Relaxed structures from a DFT study of these cases:
- a single Co adatom on bare monoclinic HfO2(-111)
- a 2-atom Co cluster on bare monoclinic HfO2(-111)
- a 3-atom Co cluster on bare monoclinic HfO2(-111)
- a 4-atom Co cluster on bare monoclinic HfO2(-111)
- a 5-atom Co cluster on bare monoclinic HfO2(-111)
- a 6-atom Co cluster on bare monoclinic HfO2(-111)

They can include metastable forms and reference structures, such as a clean host or a free molecule. Learned potentials proposed many of the starting structures, and made any amorphous part.

A slab (Co2Hf36O72, net moment 4 μB), relaxed in PBEsol with the first 36 atoms held:
110
Lattice="11.8704 0 0 -4.9449 11.0328 0 0 0 27.3" pbc="T T F"
O 7.924 3.174 2
O 2.319 6.852 2
O -3.286 10.529 2
O 10.59 0.416 2.448
O 4.985 4.093 2.448
O -0.62 7.771 2.448
O 4.385 0.5 2.553
O -1.22 4.177 2.553
O 5.045 7.855 2.553
O 8.164 0.628 2.949
Hf 9.442 2.306 2.904
O 2.559 4.306 2.949
Hf 3.837 5.984 2.904
O -3.046 7.983 2.949
Hf -1.768 9.662 2.904
O 1.771 1.988 3.136
O 8.036 5.665 3.136
O 2.431 9.343 3.136
Hf 3.79 2.556 3.16
Hf -1.815 6.234 3.16
Hf 4.451 9.911 3.16
Hf 6.25 0.095 3.445
Hf 0.579 0.316 3.425
Hf 0.645 3.772 3.445
Hf 6.844 3.994 3.425
Hf 6.91 7.45 3.445
Hf 1.239 7.671 3.425
O 5.826 2.098 3.943
O 0.221 5.776 3.943
O 6.486 9.454 3.943
O -0.571 2.208 4.154
O 5.695 5.886 4.154
O 0.09 9.564 4.154
O 8.513 3.06 4.492
O 2.908 6.738 4.492
O -2.697 10.416 4.492
O 3.741 2.89 5.125
O -1.873 6.571 5.138
O 4.391 10.253 5.123
O 6.632 0.184 5.496
O 1.031 3.862 5.493
O 7.295 7.52 5.497
O 0.222 0.264 5.73
O 6.502 3.944 5.727
O 0.885 7.62 5.732
Hf 5.486 2.016 6.022
Hf -0.129 5.705 6.027
Hf 6.147 9.371 6.033
O 4.215 0.426 6.215
O -1.391 4.103 6.183
O 4.87 7.781 6.191
Hf -0.286 2.24 6.264
Hf 5.986 5.919 6.27
Hf 0.374 9.604 6.292
Hf 8.542 3.54 6.5
Hf 2.924 7.227 6.499
Hf -2.684 10.856 6.495
O 9.653 1.673 6.59
O 4.034 5.359 6.564
O -1.563 9.015 6.568
Hf 8.372 0.075 6.735
Hf 2.775 3.78 6.716
Hf -2.845 7.445 6.767
O 1.78 1.825 7.013
O 2.401 9.202 7.049
O 8.03 5.513 7.07
O -3.99 9.268 7.247
O 7.229 1.925 7.274
O 1.61 5.603 7.273
O 4.531 2.912 7.618
O 5.13 10.217 7.62
O -1.088 6.547 7.661
O -0.207 2.772 8.275
O 5.992 6.378 8.278
O 0.358 10.044 8.32
O 8.881 3.548 8.624
O 3.202 7.242 8.615
O -2.372 10.91 8.627
O 2.434 3.689 8.797
O 3.069 11.03 8.834
O -3.159 7.378 8.863
Hf 1.52 1.765 9.213
Hf 7.627 2.006 9.32
Hf 2.006 5.675 9.324
O 0.129 0.146 9.421
Hf 7.685 5.48 9.352
Hf 2.015 9.136 9.369
Hf -3.646 9.374 9.421
Hf 4.506 3.278 9.575
O 6.527 3.8 9.626
Hf -1.132 6.848 9.635
Hf 5.059 10.553 9.597
O 0.872 7.433 9.683
O 6.293 8.822 9.74
O 5.722 1.497 9.844
Hf -1.172 3.407 9.863
O 0.118 5.083 9.903
Hf 5.059 7.153 9.853
Hf -0.541 10.898 9.928
O 9.474 1.586 10.229
O 3.867 5.275 10.21
O 3.329 1.775 10.255
O -2.322 5.321 10.325
O 3.887 9.019 10.331
O -1.695 8.871 10.351
O 0.325 2.36 10.808
O 6.59 6.299 10.763
O 0.979 9.985 10.801
Co 0.832 0.476 11.318
Co -2.662 9.887 11.718

A slab (Co2Hf36O72, net moment 4 μB), relaxed in rev-vdW-DF2 with the first 36 atoms held:
110
Lattice="11.8704 0 0 -4.9449 11.0328 0 0 0 27.3" pbc="T T F"
O 7.924 3.174 2
O 2.319 6.852 2
O -3.286 10.529 2
O 10.59 0.416 2.448
O 4.985 4.093 2.448
O -0.62 7.771 2.448
O 4.385 0.5 2.553
O -1.22 4.177 2.553
O 5.045 7.855 2.553
O 8.164 0.628 2.949
Hf 9.442 2.306 2.904
O 2.559 4.306 2.949
Hf 3.837 5.984 2.904
O -3.046 7.983 2.949
Hf -1.768 9.662 2.904
O 1.771 1.988 3.136
O 8.036 5.665 3.136
O 2.431 9.343 3.136
Hf 3.79 2.556 3.16
Hf -1.815 6.234 3.16
Hf 4.451 9.911 3.16
Hf 6.25 0.095 3.445
Hf 0.579 0.316 3.425
Hf 0.645 3.772 3.445
Hf 6.844 3.994 3.425
Hf 6.91 7.45 3.445
Hf 1.239 7.671 3.425
O 5.826 2.098 3.943
O 0.221 5.776 3.943
O 6.486 9.454 3.943
O -0.571 2.208 4.154
O 5.695 5.886 4.154
O 0.09 9.564 4.154
O 8.513 3.06 4.492
O 2.908 6.738 4.492
O -2.697 10.416 4.492
O 3.736 2.89 5.141
O 4.391 10.259 5.136
O -1.876 6.576 5.153
O 6.635 0.186 5.509
O 1.036 3.861 5.509
O 7.301 7.523 5.512
O 0.221 0.264 5.75
O 6.499 3.943 5.748
O 0.882 7.617 5.752
Hf 5.486 2.021 6.044
Hf -0.129 5.708 6.05
Hf 6.148 9.375 6.054
O 4.213 0.426 6.237
O -1.394 4.102 6.197
O 4.87 7.779 6.21
Hf -0.285 2.242 6.292
Hf 5.986 5.921 6.296
Hf 0.375 9.603 6.314
Hf 8.54 3.537 6.52
Hf 2.923 7.219 6.519
Hf -2.685 10.852 6.515
O 9.653 1.669 6.616
O 4.033 5.352 6.59
O -1.564 9.012 6.59
Hf 8.37 0.067 6.76
Hf 2.772 3.768 6.75
Hf -2.846 7.437 6.798
O 1.777 1.821 7.058
O 8.029 5.512 7.1
O 2.404 9.198 7.073
O 7.221 1.922 7.312
O 1.604 5.595 7.315
O -3.995 9.269 7.289
O 4.535 2.904 7.665
O -1.086 6.536 7.706
O 5.124 10.198 7.654
O -0.209 2.782 8.317
O 5.983 6.368 8.325
O 0.356 10.03 8.358
O 3.209 7.241 8.649
O 8.88 3.551 8.658
O -2.365 10.907 8.67
O 2.435 3.68 8.849
O -3.159 7.38 8.909
O 3.067 11.025 8.877
Hf 1.51 1.753 9.278
O 0.114 0.162 9.427
Hf 7.622 2.006 9.371
Hf 7.68 5.484 9.409
Hf 2.005 5.669 9.379
Hf 2.025 9.13 9.418
Hf -3.639 9.382 9.474
Hf 4.496 3.267 9.639
Hf 5.058 10.553 9.646
O 6.522 3.799 9.692
Hf -1.132 6.849 9.698
O 0.875 7.431 9.731
O 6.298 8.827 9.795
O 5.715 1.486 9.892
Hf -1.184 3.412 9.918
Hf 5.052 7.152 9.919
O 0.121 5.077 9.972
Hf -0.536 10.881 9.98
O 9.463 1.589 10.304
O 3.313 1.764 10.341
O 3.862 5.277 10.287
O -2.329 5.312 10.395
O -1.688 8.849 10.426
O 3.887 9.009 10.406
O 6.596 6.306 10.835
O 0.324 2.368 10.875
O 0.994 9.981 10.863
Co 0.63 0.465 11.45
Co -2.646 9.973 11.766

A slab (Co3Hf36O72, net moment 5 μB), relaxed in r2SCAN+rVV10 with the first 36 atoms held:
111
Lattice="11.8704 0 0 -4.9449 11.0328 0 0 0 27.3" pbc="T T F"
O 7.924 3.174 2
O 2.319 6.852 2
O -3.286 10.529 2
O 10.59 0.416 2.448
O 4.985 4.093 2.448
O -0.62 7.771 2.448
O 4.385 0.5 2.553
O -1.22 4.177 2.553
O 5.045 7.855 2.553
O 8.164 0.628 2.949
Hf 9.442 2.306 2.904
O 2.559 4.306 2.949
Hf 3.837 5.984 2.904
O -3.046 7.983 2.949
Hf -1.768 9.662 2.904
O 1.771 1.988 3.136
O 8.036 5.665 3.136
O 2.431 9.343 3.136
Hf 3.79 2.556 3.16
Hf -1.815 6.234 3.16
Hf 4.451 9.911 3.16
Hf 6.25 0.095 3.445
Hf 0.579 0.316 3.425
Hf 0.645 3.772 3.445
Hf 6.844 3.994 3.425
Hf 6.91 7.45 3.445
Hf 1.239 7.671 3.425
O 5.826 2.098 3.943
O 0.221 5.776 3.943
O 6.486 9.454 3.943
O -0.571 2.208 4.154
O 5.695 5.886 4.154
O 0.09 9.564 4.154
O 8.513 3.06 4.492
O 2.908 6.738 4.492
O -2.697 10.416 4.492
O 3.732 2.909 5.122
O -1.861 6.573 5.128
O 4.397 10.26 5.138
O 6.637 0.157 5.497
O 1.033 3.863 5.499
O 7.3 7.538 5.494
O 0.226 0.267 5.735
O 6.488 3.949 5.73
O 0.899 7.626 5.732
Hf 5.485 2.027 6.046
Hf -0.113 5.698 6.029
Hf 6.139 9.386 6.032
O 4.214 0.424 6.192
O -1.386 4.109 6.208
O 4.873 7.787 6.169
Hf -0.282 2.249 6.29
Hf 5.977 5.919 6.272
Hf 0.38 9.597 6.269
Hf 8.533 3.508 6.489
Hf 2.941 7.228 6.501
Hf -2.675 10.905 6.493
O 9.656 1.664 6.579
O 4.05 5.359 6.612
O -1.575 9.036 6.562
Hf 2.777 3.748 6.746
Hf -2.83 7.454 6.717
Hf 8.368 0.09 6.762
O 8.046 5.508 7.025
O 1.75 1.847 7.053
O 2.428 9.203 7.081
O 7.231 1.914 7.227
O 1.624 5.612 7.282
O -3.999 9.279 7.278
O 4.454 2.842 7.621
O -1.071 6.588 7.631
O 5.18 10.218 7.67
O -0.276 2.706 8.314
O 6.07 6.505 8.272
O 0.377 10.025 8.287
O 8.879 3.569 8.623
O 3.267 7.252 8.624
O -2.404 10.915 8.606
O -3.167 7.367 8.808
O 8.065 0.046 8.872
O 2.419 3.691 8.859
O 6.406 3.857 9.243
Hf 7.768 5.438 9.217
Hf 2.016 5.706 9.325
Hf -3.613 9.35 9.326
Hf 1.385 1.793 9.369
Hf 7.605 2.054 9.396
Hf 2.075 9.184 9.372
Hf 4.424 3.247 9.634
Hf -1.109 6.944 9.591
Hf 5.143 10.547 9.643
O 0.221 0.094 9.66
O 5.63 1.449 9.675
O 0.918 7.503 9.669
O 0.108 5.184 9.831
Hf -0.595 10.81 9.834
Hf -1.183 3.529 9.913
Hf 5.083 7.109 9.862
O 6.388 8.776 9.937
O 3.866 5.313 10.231
O -1.745 8.966 10.225
O 9.594 1.54 10.348
O 3.25 1.645 10.342
O -2.298 5.441 10.279
O 3.94 9.019 10.338
O 0.347 2.642 10.801
O 6.571 6.026 10.803
O 0.984 10.052 10.786
Co 6.799 4.116 11.415
Co 6.088 1.969 11.553
Co 8.481 2.416 11.727

A slab (Co3Hf36O72, net moment 5 μB), relaxed in r2SCAN+rVV10 with the first 36 atoms held:
111
Lattice="11.8704 0 0 -4.9449 11.0328 0 0 0 27.3" pbc="T T F"
O 7.924 3.174 2
O 2.319 6.852 2
O -3.286 10.529 2
O 10.59 0.416 2.448
O 4.985 4.093 2.448
O -0.62 7.771 2.448
O 4.385 0.5 2.553
O -1.22 4.177 2.553
O 5.045 7.855 2.553
O 8.164 0.628 2.949
Hf 9.442 2.306 2.904
O 2.559 4.306 2.949
Hf 3.837 5.984 2.904
O -3.046 7.983 2.949
Hf -1.768 9.662 2.904
O 1.771 1.988 3.136
O 8.036 5.665 3.136
O 2.431 9.343 3.136
Hf 3.79 2.556 3.16
Hf -1.815 6.234 3.16
Hf 4.451 9.911 3.16
Hf 6.25 0.095 3.445
Hf 0.579 0.316 3.425
Hf 0.645 3.772 3.445
Hf 6.844 3.994 3.425
Hf 6.91 7.45 3.445
Hf 1.239 7.671 3.425
O 5.826 2.098 3.943
O 0.221 5.776 3.943
O 6.486 9.454 3.943
O -0.571 2.208 4.154
O 5.695 5.886 4.154
O 0.09 9.564 4.154
O 8.513 3.06 4.492
O 2.908 6.738 4.492
O -2.697 10.416 4.492
O 3.736 2.895 5.136
O -1.88 6.579 5.118
O 4.401 10.244 5.133
O 6.64 0.18 5.497
O 1.026 3.822 5.499
O 7.296 7.545 5.497
O 0.243 0.272 5.73
O 6.491 3.94 5.735
O 0.882 7.632 5.725
Hf 5.481 2.025 6.035
Hf -0.122 5.704 6.04
Hf 6.152 9.379 6.031
O 4.213 0.431 6.177
O -1.384 4.097 6.232
O 4.885 7.79 6.212
Hf -0.285 2.234 6.279
Hf 5.984 5.925 6.284
Hf 0.373 9.595 6.278
O 9.624 1.676 6.542
Hf 8.53 3.542 6.49
Hf 2.93 7.196 6.486
Hf -2.663 10.906 6.503
O 4.058 5.342 6.576
O -1.56 9.044 6.607
Hf 8.377 0.089 6.73
Hf -2.835 7.434 6.741
Hf 2.77 3.768 6.752
O 8.014 5.522 7.048
O 2.438 9.185 7.033
O 1.765 1.846 7.101
O 1.639 5.597 7.189
O 7.208 1.911 7.288
O -3.982 9.296 7.29
O -1.161 6.548 7.592
O 5.209 10.284 7.641
O 4.527 2.862 7.668
O -0.321 2.55 8.32
O 5.99 6.382 8.309
O 0.463 10.176 8.284
O 8.791 3.551 8.601
O 3.276 7.251 8.619
O -2.35 10.935 8.639
O 2.461 3.717 8.846
O 3.102 11.031 8.828
O -3.182 7.362 8.857
O 0.771 7.524 9.206
Hf 7.587 1.981 9.337
Hf 2.16 9.097 9.256
Hf -3.581 9.382 9.339
Hf 1.421 1.831 9.382
Hf 7.639 5.467 9.364
Hf 1.97 5.733 9.353
O -0.019 5.092 9.469
Hf 4.474 3.196 9.643
Hf -1.177 6.879 9.604
Hf 5.166 10.617 9.606
O 6.481 3.765 9.662
O 0.276 0.16 9.783
Hf -1.293 3.465 9.808
O 6.377 8.856 9.798
Hf 5.076 7.198 9.899
Hf -0.516 10.764 9.876
O 5.724 1.409 9.955
O 9.463 1.617 10.24
O -1.739 8.97 10.235
O 3.27 1.673 10.347
O 3.999 5.226 10.331
O -2.36 5.305 10.335
O 3.985 9.107 10.298
O 0.37 2.868 10.827
O 6.612 6.323 10.794
O 0.942 9.646 10.809
Co 1.121 7.615 11.305
Co 0.724 4.891 11.417
Co 2.756 5.871 11.729

A slab (Co3Hf36O72, net moment 5 μB), relaxed in r2SCAN+rVV10 with the first 36 atoms held:
111
Lattice="11.8704 0 0 -4.9449 11.0328 0 0 0 27.3" pbc="T T F"
O 7.924 3.174 2
O 2.319 6.852 2
O -3.286 10.529 2
O 10.59 0.416 2.448
O 4.985 4.093 2.448
O -0.62 7.771 2.448
O 4.385 0.5 2.553
O -1.22 4.177 2.553
O 5.045 7.855 2.553
O 8.164 0.628 2.949
Hf 9.442 2.306 2.904
O 2.559 4.306 2.949
Hf 3.837 5.984 2.904
O -3.046 7.983 2.949
Hf -1.768 9.662 2.904
O 1.771 1.988 3.136
O 8.036 5.665 3.136
O 2.431 9.343 3.136
Hf 3.79 2.556 3.16
Hf -1.815 6.234 3.16
Hf 4.451 9.911 3.16
Hf 6.25 0.095 3.445
Hf 0.579 0.316 3.425
Hf 0.645 3.772 3.445
Hf 6.844 3.994 3.425
Hf 6.91 7.45 3.445
Hf 1.239 7.671 3.425
O 5.826 2.098 3.943
O 0.221 5.776 3.943
O 6.486 9.454 3.943
O -0.571 2.208 4.154
O 5.695 5.886 4.154
O 0.09 9.564 4.154
O 8.513 3.06 4.492
O 2.908 6.738 4.492
O -2.697 10.416 4.492
O 3.733 2.904 5.123
O -1.863 6.57 5.128
O 4.395 10.255 5.138
O 6.638 0.169 5.5
O 1.029 3.861 5.497
O 7.301 7.536 5.495
O 0.224 0.265 5.736
O 6.489 3.944 5.734
O 0.895 7.624 5.731
Hf 5.489 2.023 6.041
Hf -0.116 5.7 6.029
Hf 6.14 9.385 6.03
O 4.214 0.427 6.188
O -1.386 4.106 6.218
O 4.874 7.784 6.17
Hf -0.286 2.247 6.293
Hf 5.978 5.917 6.268
Hf 0.378 9.598 6.273
Hf 8.534 3.505 6.497
Hf 2.941 7.224 6.497
Hf -2.675 10.906 6.498
O 9.648 1.662 6.574
O 4.048 5.352 6.597
O -1.571 9.035 6.566
Hf 2.767 3.751 6.734
Hf -2.831 7.453 6.719
Hf 8.365 0.09 6.766
O 1.747 1.847 7.046
O 8.051 5.501 7.026
O 2.427 9.196 7.067
O 7.222 1.923 7.257
O 1.622 5.607 7.275
O -3.995 9.283 7.277
O 4.462 2.853 7.622
O -1.073 6.589 7.629
O 5.177 10.219 7.663
O -0.293 2.685 8.32
O 6.065 6.473 8.265
O 0.388 10.057 8.284
O 8.852 3.554 8.643
O 3.272 7.233 8.616
O -2.392 10.921 8.614
O 2.411 3.683 8.839
O -3.167 7.37 8.806
O 8.05 0.033 8.864
Hf 7.774 5.444 9.229
Hf 2.021 5.694 9.321
Hf -3.594 9.357 9.328
Hf 1.368 1.784 9.369
Hf 7.565 2.038 9.422
O 6.384 3.848 9.361
Hf 2.078 9.168 9.356
Hf 4.405 3.212 9.606
Hf -1.106 6.958 9.589
O 0.919 7.487 9.636
Hf 5.143 10.518 9.636
O 0.22 0.083 9.676
O 5.645 1.483 9.747
O 0.114 5.182 9.838
Hf -1.179 3.558 9.925
Hf 5.088 7.099 9.855
O 6.389 8.767 9.907
Hf -0.544 10.843 9.861
O 3.866 5.282 10.229
O -1.734 8.964 10.223
O 9.536 1.478 10.347
O 3.233 1.664 10.341
O -2.289 5.454 10.277
O 3.941 8.999 10.331
O 0.335 2.636 10.801
O 6.577 6.056 10.785
O 0.994 9.995 10.77
Co 6.859 4.126 11.364
Co 8.737 2.437 11.739
Co 7.751 3.578 13.338

A slab (Co3Hf36O72, net moment 5 μB), relaxed in PBEsol with the first 36 atoms held:
111
Lattice="11.8704 0 0 -4.9449 11.0328 0 0 0 27.3" pbc="T T F"
O 7.924 3.174 2
O 2.319 6.852 2
O -3.286 10.529 2
O 10.59 0.416 2.448
O 4.985 4.093 2.448
O -0.62 7.771 2.448
O 4.385 0.5 2.553
O -1.22 4.177 2.553
O 5.045 7.855 2.553
O 8.164 0.628 2.949
Hf 9.442 2.306 2.904
O 2.559 4.306 2.949
Hf 3.837 5.984 2.904
O -3.046 7.983 2.949
Hf -1.768 9.662 2.904
O 1.771 1.988 3.136
O 8.036 5.665 3.136
O 2.431 9.343 3.136
Hf 3.79 2.556 3.16
Hf -1.815 6.234 3.16
Hf 4.451 9.911 3.16
Hf 6.25 0.095 3.445
Hf 0.579 0.316 3.425
Hf 0.645 3.772 3.445
Hf 6.844 3.994 3.425
Hf 6.91 7.45 3.445
Hf 1.239 7.671 3.425
O 5.826 2.098 3.943
O 0.221 5.776 3.943
O 6.486 9.454 3.943
O -0.571 2.208 4.154
O 5.695 5.886 4.154
O 0.09 9.564 4.154
O 8.513 3.06 4.492
O 2.908 6.738 4.492
O -2.697 10.416 4.492
O 3.731 2.908 5.122
O -1.862 6.572 5.127
O 4.394 10.254 5.139
O 6.635 0.157 5.495
O 1.031 3.864 5.497
O 7.296 7.541 5.493
O 0.227 0.265 5.732
O 6.487 3.948 5.724
O 0.9 7.624 5.729
Hf 5.482 2.02 6.037
Hf -0.117 5.693 6.022
Hf 6.135 9.382 6.029
O 4.209 0.422 6.186
O -1.388 4.106 6.202
O 4.869 7.783 6.171
Hf -0.282 2.251 6.288
Hf 5.979 5.92 6.269
Hf 0.382 9.599 6.267
Hf 8.527 3.506 6.486
Hf 2.936 7.223 6.5
Hf -2.681 10.903 6.494
O 9.656 1.663 6.576
O 4.05 5.357 6.611
O -1.573 9.036 6.566
Hf 2.776 3.749 6.746
Hf -2.83 7.456 6.719
Hf 8.371 0.092 6.764
O 8.043 5.508 7.018
O 1.745 1.846 7.051
O 2.422 9.201 7.081
O 7.23 1.911 7.217
O 1.623 5.608 7.279
O -3.999 9.275 7.276
O 4.452 2.835 7.618
O -1.076 6.583 7.625
O 5.18 10.218 7.668
O -0.283 2.706 8.313
O 6.071 6.505 8.271
O 0.381 10.055 8.28
O 8.882 3.573 8.611
O 3.269 7.247 8.624
O -2.412 10.915 8.61
O -3.17 7.364 8.806
O 8.071 0.045 8.871
O 2.413 3.689 8.854
O 6.398 3.858 9.229
Hf 7.775 5.431 9.21
Hf 2.017 5.704 9.32
Hf -3.614 9.35 9.323
Hf 1.375 1.789 9.366
Hf 7.611 2.054 9.387
Hf 2.072 9.18 9.361
Hf 4.417 3.242 9.62
Hf -1.109 6.944 9.582
O 0.914 7.498 9.643
Hf 5.137 10.54 9.645
O 0.213 0.088 9.666
O 5.629 1.451 9.715
O 0.112 5.19 9.848
Hf -0.595 10.805 9.84
Hf -1.185 3.538 9.913
Hf 5.082 7.102 9.855
O 6.385 8.773 9.942
O 3.868 5.303 10.224
O -1.746 8.962 10.217
O 3.245 1.651 10.33
O -2.292 5.439 10.271
O 3.939 9.012 10.325
O 9.573 1.547 10.384
O 0.339 2.635 10.795
O 6.569 6.009 10.803
O 0.975 10.023 10.775
Co 6.85 4.136 11.384
Co 6.164 2.051 11.503
Co 8.47 2.495 11.65

A slab (Co3Hf36O72, net moment 5 μB), relaxed in rev-vdW-DF2 with the first 36 atoms held:
111
Lattice="11.8704 0 0 -4.9449 11.0328 0 0 0 27.3" pbc="T T F"
O 7.924 3.174 2
O 2.319 6.852 2
O -3.286 10.529 2
O 10.59 0.416 2.448
O 4.985 4.093 2.448
O -0.62 7.771 2.448
O 4.385 0.5 2.553
O -1.22 4.177 2.553
O 5.045 7.855 2.553
O 8.164 0.628 2.949
Hf 9.442 2.306 2.904
O 2.559 4.306 2.949
Hf 3.837 5.984 2.904
O -3.046 7.983 2.949
Hf -1.768 9.662 2.904
O 1.771 1.988 3.136
O 8.036 5.665 3.136
O 2.431 9.343 3.136
Hf 3.79 2.556 3.16
Hf -1.815 6.234 3.16
Hf 4.451 9.911 3.16
Hf 6.25 0.095 3.445
Hf 0.579 0.316 3.425
Hf 0.645 3.772 3.445
Hf 6.844 3.994 3.425
Hf 6.91 7.45 3.445
Hf 1.239 7.671 3.425
O 5.826 2.098 3.943
O 0.221 5.776 3.943
O 6.486 9.454 3.943
O -0.571 2.208 4.154
O 5.695 5.886 4.154
O 0.09 9.564 4.154
O 8.513 3.06 4.492
O 2.908 6.738 4.492
O -2.697 10.416 4.492
O 3.736 2.925 5.13
O -1.861 6.591 5.14
O 4.392 10.262 5.154
O 6.645 0.163 5.507
O 1.036 3.87 5.51
O 7.303 7.546 5.508
O 6.483 3.944 5.743
O 0.898 7.632 5.749
O 0.222 0.266 5.752
Hf -0.119 5.703 6.042
Hf 6.138 9.387 6.049
Hf 5.486 2.019 6.053
O 4.2 0.421 6.15
O -1.397 4.111 6.201
O 4.869 7.782 6.182
Hf -0.284 2.259 6.31
Hf 5.984 5.92 6.301
Hf 0.379 9.611 6.291
Hf 8.521 3.51 6.505
Hf 2.936 7.226 6.522
Hf -2.68 10.905 6.513
O 9.658 1.666 6.61
O -1.561 9.036 6.622
O 4.059 5.348 6.659
Hf 8.368 0.09 6.795
Hf 2.771 3.742 6.76
Hf -2.835 7.449 6.753
O 8.044 5.513 7.042
O 1.743 1.848 7.069
O 2.419 9.204 7.115
O 7.228 1.901 7.26
O 1.618 5.618 7.309
O -4.002 9.277 7.313
O 4.416 2.755 7.653
O -1.083 6.559 7.669
O 5.18 10.207 7.712
O -0.26 2.754 8.343
O 6.078 6.542 8.319
O 0.415 10.184 8.308
O -2.387 10.929 8.638
O 8.91 3.582 8.652
O 3.294 7.261 8.659
O 8.075 0.079 8.925
O 2.431 3.716 8.881
O -3.166 7.367 8.857
O 6.379 3.859 9.048
Hf 7.742 5.41 9.266
Hf 1.399 1.81 9.403
Hf 7.624 2.102 9.432
Hf 2.022 5.722 9.357
Hf 2.08 9.211 9.406
Hf -3.602 9.36 9.369
Hf 4.453 3.296 9.631
Hf -1.12 6.955 9.636
O 0.902 7.533 9.608
O 0.227 0.11 9.684
Hf 5.151 10.56 9.696
O 0.131 5.22 9.941
Hf 5.087 7.127 9.917
Hf -0.581 10.849 9.903
O 5.679 1.535 9.972
Hf -1.163 3.555 9.972
O 6.402 8.792 10.026
O 3.883 5.318 10.284
O -2.301 5.436 10.346
O -1.732 8.99 10.274
O 9.61 1.561 10.419
O 3.263 1.687 10.364
O 3.939 9.027 10.391
O 0.972 10.008 10.833
O 0.374 2.651 10.852
O 6.595 6.014 10.877
Co 6.309 2.326 11.693
Co 8.563 2.49 11.778
Co 7.101 4.312 11.761

A slab (Co3Hf36O72, net moment 5 μB), relaxed in PBEsol with the first 36 atoms held:
111
Lattice="11.8704 0 0 -4.9449 11.0328 0 0 0 27.3" pbc="T T F"
O 7.924 3.174 2
O 2.319 6.852 2
O -3.286 10.529 2
O 10.59 0.416 2.448
O 4.985 4.093 2.448
O -0.62 7.771 2.448
O 4.385 0.5 2.553
O -1.22 4.177 2.553
O 5.045 7.855 2.553
O 8.164 0.628 2.949
Hf 9.442 2.306 2.904
O 2.559 4.306 2.949
Hf 3.837 5.984 2.904
O -3.046 7.983 2.949
Hf -1.768 9.662 2.904
O 1.771 1.988 3.136
O 8.036 5.665 3.136
O 2.431 9.343 3.136
Hf 3.79 2.556 3.16
Hf -1.815 6.234 3.16
Hf 4.451 9.911 3.16
Hf 6.25 0.095 3.445
Hf 0.579 0.316 3.425
Hf 0.645 3.772 3.445
Hf 6.844 3.994 3.425
Hf 6.91 7.45 3.445
Hf 1.239 7.671 3.425
O 5.826 2.098 3.943
O 0.221 5.776 3.943
O 6.486 9.454 3.943
O -0.571 2.208 4.154
O 5.695 5.886 4.154
O 0.09 9.564 4.154
O 8.513 3.06 4.492
O 2.908 6.738 4.492
O -2.697 10.416 4.492
O 3.733 2.897 5.124
O -1.865 6.567 5.126
O 4.391 10.25 5.137
O 6.636 0.168 5.499
O 1.026 3.862 5.495
O 7.296 7.537 5.494
O 0.225 0.265 5.732
O 6.489 3.942 5.73
O 0.896 7.621 5.728
Hf 5.489 2.016 6.034
Hf -0.12 5.694 6.022
Hf 6.136 9.382 6.026
O 4.21 0.427 6.191
O -1.39 4.104 6.216
O 4.873 7.779 6.18
Hf -0.287 2.248 6.293
Hf 5.98 5.917 6.265
Hf 0.38 9.598 6.27
Hf 8.527 3.501 6.497
Hf 2.936 7.218 6.498
Hf -2.681 10.903 6.498
O 9.645 1.661 6.568
O 4.046 5.35 6.588
O -1.571 9.035 6.565
Hf 2.766 3.753 6.733
Hf -2.831 7.455 6.718
Hf 8.365 0.092 6.771
O 1.742 1.846 7.047
O 8.046 5.501 7.024
O 2.423 9.191 7.069
O 7.219 1.919 7.26
O 1.621 5.6 7.273
O -3.994 9.278 7.272
O 4.471 2.863 7.62
O -1.075 6.588 7.62
O 5.174 10.221 7.655
O -0.302 2.688 8.317
O 6.06 6.449 8.269
O 0.387 10.062 8.278
O 8.837 3.555 8.634
O 3.273 7.222 8.617
O -2.399 10.918 8.612
O 2.404 3.675 8.832
O -3.172 7.365 8.8
O 8.046 0.023 8.864
Hf 7.788 5.441 9.228
Hf 2.019 5.686 9.318
Hf 2.076 9.161 9.35
Hf -3.595 9.352 9.323
Hf 1.352 1.778 9.364
Hf 7.571 2.027 9.438
O 6.392 3.831 9.46
Hf 4.39 3.196 9.595
Hf -1.102 6.96 9.577
O 0.92 7.481 9.621
Hf 5.139 10.506 9.632
O 0.216 0.071 9.678
O 5.636 1.478 9.758
Hf -1.191 3.556 9.929
O 0.116 5.184 9.856
Hf 5.085 7.087 9.852
O 6.387 8.754 9.899
Hf -0.546 10.836 9.854
O 3.865 5.263 10.226
O -1.735 8.957 10.211
O 3.224 1.663 10.328
O -2.281 5.458 10.26
O 3.941 8.985 10.32
O 9.547 1.445 10.35
O 0.329 2.636 10.796
O 6.579 6.054 10.796
O 0.982 9.975 10.764
Co 6.927 4.191 11.398
Co 8.709 2.474 11.645
Co 7.85 3.691 13.201
